Relaxed crystal structures

Li2UN2 (P-3m1), relaxed in r2SCAN:
{"group": "P-3m1", "cell": {"a": 3.507, "c": 5.508}, "sites": [["Li", "2d", "1/3", "2/3", 0.3959], ["U", "1a", 0, 0, 0], ["N", "2d", "1/3", "2/3", 0.772]]}

LiUN2 (P-3m1), relaxed in r2SCAN:
{"group": "P-3m1", "cell": {"a": 3.524, "c": 10.801}, "sites": [["Li", "1a", 0, 0, 0], ["Li", "1b", 0, 0, 0.5], ["U", "2d", "1/3", "2/3", 0.2671], ["N", "2c", 0, 0, 0.1762], ["N", "2d", "1/3", "2/3", 0.6374]]}

LiTaN2 (P-3m1), relaxed in r2SCAN:
{"group": "P-3m1", "cell": {"a": 3.11, "c": 10.895}, "sites": [["Li", "1a", 0, 0, 0], ["Li", "1b", 0, 0, 0.5], ["Ta", "2d", "1/3", "2/3", 0.2683], ["N", "2c", 0, 0, 0.1706], ["N", "2d", "1/3", "2/3", 0.6315]]}

Li7U2N6 (Cmmm), relaxed in r2SCAN:
{"group": "Cmmm", "cell": {"a": 4.38, "b": 21.874, "c": 4.296}, "sites": [["Li", "2a", 0, 0, 0], ["Li", "4j", 0, 0.2888, 0.5], ["Li", "4i", 0, 0.406, 0], ["Li", "4j", 0, 0.0951, 0.5], ["U", "4i", 0, 0.1872, 0], ["N", "4i", 0, 0.0872, 0], ["N", "4i", 0, 0.2941, 0], ["N", "4j", 0, 0.1872, 0.5]]}

Li7Np2N6 (Cmmm), relaxed in r2SCAN:
{"group": "Cmmm", "cell": {"a": 4.394, "b": 21.56, "c": 4.259}, "sites": [["Li", "2a", 0, 0, 0], ["Li", "4j", 0, 0.2896, 0.5], ["Li", "4i", 0, 0.4025, 0], ["Li", "4j", 0, 0.0953, 0.5], ["Np", "4i", 0, 0.1883, 0], ["N", "4i", 0, 0.0885, 0], ["N", "4i", 0, 0.296, 0], ["N", "4j", 0, 0.1885, 0.5]]}

Li9Np2N8 (I4/mmm), relaxed in r2SCAN:
{"group": "I4/mmm", "cell": {"a": 4.29, "c": 24.895}, "sites": [["Li", "2a", 0, 0, 0], ["Li", "4d", 0, 0.5, 0.25], ["Li", "4e", 0, 0, 0.3201], ["Li", "8g", 0, 0.5, 0.082], ["Np", "4e", 0, 0, 0.1612], ["N", "4e", 0, 0, 0.0762], ["N", "4e", 0, 0, 0.2361], ["N", "8g", 0, 0.5, 0.1605]]}

Li3NpN3 (Pm-3m), relaxed in r2SCAN:
{"group": "Pm-3m", "cell": {"a": 4.314}, "sites": [["Np", "1a", 0, 0, 0], ["N", "3d", 0.5, 0, 0], ["Li", "3c", 0, 0.5, 0.5]]}

Li7Sc2U2N8 (I4/mmm), relaxed in r2SCAN:
{"group": "I4/mmm", "cell": {"a": 4.533, "c": 24.99}, "sites": [["Li", "2a", 0, 0, 0], ["Li", "4d", 0, 0.5, 0.25], ["Sc", "4e", 0, 0, 0.3196], ["Li", "8g", 0, 0.5, 0.0788], ["U", "4e", 0, 0, 0.1586], ["N", "4e", 0, 0, 0.0763], ["N", "4e", 0, 0, 0.2406], ["N", "8g", 0, 0.5, 0.16]]}

Li8U3N8 (I-4m2), relaxed in r2SCAN:
{"group": "I-4m2", "cell": {"a": 4.334, "c": 27.624}, "sites": [["Li", "2a", 0, 0, 0], ["Li", "2d", 0, 0.5, 0.75], ["Li", "4e", 0, 0, 0.3368], ["Li", "4f", 0, 0.5, 0.0722], ["Li", "4f", 0, 0.5, 0.9249], ["U", "2c", 0, 0.5, 0.25], ["U", "4e", 0, 0, 0.149], ["N", "4e", 0, 0, 0.0691], ["N", "4e", 0, 0, 0.2352], ["N", "4f", 0, 0.5, 0.1651], ["N", "4f", 0, 0.5, 0.8532]]}
